Relaxed structures from a DFT study of As on Si's site next to interstitial N in Si (Fd-3m)

They can include metastable forms, forms that only their symmetry keeps from distorting, and reference structures, such as a clean host or a free molecule. Many lattices were held, and may come from another functional. Learned potentials proposed many of the starting structures, and made any amorphous part.

A supercell with the defect (1 As, 1 N and 215 Si atoms), relaxed in r2SCAN:
217
Lattice="16.3327 0 0 0 0 16.3327 0 -16.3327 0" pbc="T T T"
Si 11.563 -15.65 0.693
Si 0.683 -15.65 0.686
Si 6.152 -15.65 0.692
Si 3.4 -12.924 0.681
Si 8.849 -12.931 0.686
Si 14.289 -12.924 0.693
Si 0.682 -10.201 0.68
Si 6.124 -10.208 0.68
Si 11.57 -10.21 0.686
Si 3.406 -7.492 0.668
Si 8.847 -7.485 0.68
Si 14.288 -7.513 0.69
Si 0.685 -4.776 0.684
Si 6.131 -4.768 0.669
Si 11.563 -4.762 0.682
Si 3.415 -2.046 0.684
Si 8.839 -2.043 0.68
Si 14.289 -2.044 0.686
Si 4.776 -14.285 2.029
Si 15.653 -14.29 2.046
Si 2.04 -11.563 2.04
Si 7.486 -11.568 2.042
Si 15.648 -8.874 2.046
Si 4.764 -8.848 2.039
Si 10.208 -8.846 2.042
Si 2.049 -6.142 2.033
Si 7.487 -6.124 2.04
Si 12.924 -6.137 2.029
Si 4.782 -3.408 2.034
Si 10.202 -3.4 2.04
Si 15.655 -3.41 2.036
Si 2.05 -0.683 2.036
Si 7.515 -0.676 2.048
Si 12.93 -0.68 2.046
Si 10.209 -14.288 2.055
Si 12.929 -11.569 2.055
Si 3.423 -15.652 3.381
Si 8.864 -15.654 3.425
Si 14.296 -15.657 3.406
Si 0.68 -12.925 3.401
Si 6.128 -12.93 3.404
Si 11.572 -12.934 3.417
Si 3.405 -10.21 3.404
Si 8.848 -10.21 3.403
Si 14.293 -10.223 3.425
Si 0.687 -7.521 3.38
Si 6.127 -7.489 3.4
Si 11.569 -7.489 3.405
Si 3.42 -4.781 3.382
Si 8.849 -4.766 3.404
Si 14.29 -4.784 3.38
Si 0.689 -2.05 3.392
Si 6.16 -2.048 3.38
Si 11.563 -2.041 3.401
Si 2.063 -14.285 4.732
Si 15.651 -6.172 4.714
Si 2.062 -3.421 4.729
Si 12.925 -3.423 4.73
Si 4.812 -0.678 4.714
Si 7.49 -14.289 4.769
Si 12.938 -14.299 4.773
Si 4.766 -11.57 4.764
Si 10.209 -11.569 4.768
Si 15.649 -11.589 4.79
Si 2.043 -8.856 4.767
Si 7.488 -8.848 4.762
Si 12.929 -8.85 4.77
Si 4.77 -6.13 4.763
Si 10.21 -6.126 4.765
Si 7.496 -3.403 4.767
Si 10.229 -0.676 4.791
Si 15.664 -0.69 4.755
Si 0.707 -4.844 6.037
Si 3.483 -2.066 6.037
Si 0.724 -15.654 6.084
Si 6.128 -15.653 6.124
Si 3.404 -12.934 6.122
Si 8.851 -12.929 6.13
Si 0.682 -10.218 6.134
Si 6.127 -10.21 6.124
Si 11.568 -10.212 6.131
Si 3.41 -7.495 6.125
Si 8.849 -7.488 6.124
Si 14.292 -7.488 6.125
Si 6.135 -4.772 6.125
Si 11.573 -4.765 6.122
Si 14.294 -2.085 6.082
Si 8.857 -2.043 6.135
Si 11.602 -15.655 6.16
Si 14.292 -12.963 6.158
Si 15.671 -3.514 7.354
Si 2.155 -0.698 7.356
Si 4.76 -14.295 7.488
Si 10.214 -14.284 7.499
Si 15.699 -14.319 7.483
Si 2.045 -11.578 7.493
Si 7.484 -11.567 7.488
Si 12.924 -11.575 7.498
Si 4.767 -8.851 7.487
Si 10.207 -8.844 7.488
Si 15.653 -8.849 7.486
Si 2.047 -6.134 7.475
Si 7.491 -6.128 7.487
Si 12.935 -6.119 7.488
Si 4.774 -3.406 7.474
Si 10.218 -3.406 7.494
Si 7.489 -0.68 7.486
Si 12.963 -0.729 7.482
Si 0.72 -2.08 8.546
Si 14.645 -16.004 8.733
Si 3.397 -15.675 8.834
Si 8.846 -15.648 8.848
Si 6.121 -12.93 8.846
Si 3.404 -10.211 8.848
Si 8.81 -10.171 8.846
Si 14.287 -10.207 8.848
Si 0.681 -7.486 8.844
Si 6.098 -7.459 8.846
Si 11.569 -7.482 8.846
Si 8.85 -4.765 8.848
Si 14.315 -4.756 8.835
Si 3.358 -4.719 8.837
Si 6.124 -2.042 8.844
Si 0.684 -12.945 8.856
Si 11.485 -12.848 8.868
Si 11.585 -2.046 8.856
N 15.896 -0.927 9.063
As 12.939 -14.297 10.081
Si 2.033 -14.318 10.213
Si 7.482 -14.288 10.209
Si 4.761 -11.572 10.211
Si 15.643 -11.579 10.2
Si 10.15 -11.51 10.229
Si 2.037 -8.85 10.204
Si 7.455 -8.816 10.209
Si 12.928 -8.842 10.208
Si 4.73 -6.09 10.194
Si 10.212 -6.121 10.211
Si 15.653 -6.123 10.205
Si 7.49 -3.397 10.204
Si 12.957 -3.393 10.214
Si 1.963 -3.323 10.164
Si 4.763 -0.681 10.206
Si 10.221 -0.669 10.2
Si 15.446 -0.476 10.677
Si 6.122 -15.652 11.569
Si 11.566 -15.625 11.565
Si 3.398 -12.945 11.566
Si 8.828 -12.918 11.576
Si 14.264 -12.925 11.564
Si 0.673 -10.215 11.567
Si 6.117 -10.202 11.569
Si 11.556 -10.188 11.576
Si 3.392 -7.475 11.562
Si 8.84 -7.477 11.569
Si 14.291 -7.483 11.568
Si 6.114 -4.753 11.562
Si 11.583 -4.759 11.567
Si 0.667 -4.737 11.554
Si 3.375 -2.027 11.553
Si 8.855 -2.034 11.566
Si 0.74 -15.581 11.734
Si 14.218 -2.1 11.736
Si 4.765 -14.292 12.935
Si 10.205 -14.274 12.927
Si 2.038 -11.573 12.926
Si 7.475 -11.559 12.938
Si 12.913 -11.565 12.927
Si 4.756 -8.837 12.923
Si 10.198 -8.834 12.938
Si 15.65 -8.847 12.926
Si 2.032 -6.106 12.914
Si 7.476 -6.116 12.923
Si 12.932 -6.126 12.935
Si 4.745 -3.392 12.913
Si 10.212 -3.398 12.926
Si 7.487 -0.678 12.926
Si 15.628 -14.242 12.986
Si 15.656 -3.442 12.993
Si 2.081 -0.683 12.994
Si 12.88 -0.659 12.989
Si 3.433 -15.647 14.332
Si 8.847 -15.648 14.287
Si 14.281 -15.643 14.322
Si 0.669 -12.892 14.322
Si 6.12 -12.926 14.295
Si 11.565 -12.926 14.298
Si 3.399 -10.206 14.283
Si 8.843 -10.204 14.296
Si 14.287 -10.208 14.286
Si 0.677 -7.48 14.281
Si 6.123 -7.484 14.286
Si 11.564 -7.481 14.295
Si 3.4 -4.761 14.284
Si 8.844 -4.76 14.283
Si 14.287 -4.793 14.331
Si 0.685 -2.047 14.319
Si 6.117 -2.038 14.28
Si 11.53 -2.032 14.324
Si 7.491 -14.285 15.649
Si 12.924 -8.851 15.649
Si 2.039 -8.844 15.64
Si 4.763 -6.124 15.643
Si 7.482 -3.398 15.64
Si 2.038 -14.284 15.656
Si 12.92 -14.281 15.671
Si 4.758 -11.563 15.65
Si 10.205 -11.565 15.658
Si 15.643 -11.547 15.672
Si 7.482 -8.843 15.652
Si 15.652 -6.15 15.675
Si 10.202 -6.118 15.65
Si 2.05 -3.41 15.663
Si 12.924 -3.399 15.656
Si 4.791 -0.679 15.675
Si 10.186 -0.671 15.673
Si 15.652 -0.679 15.665
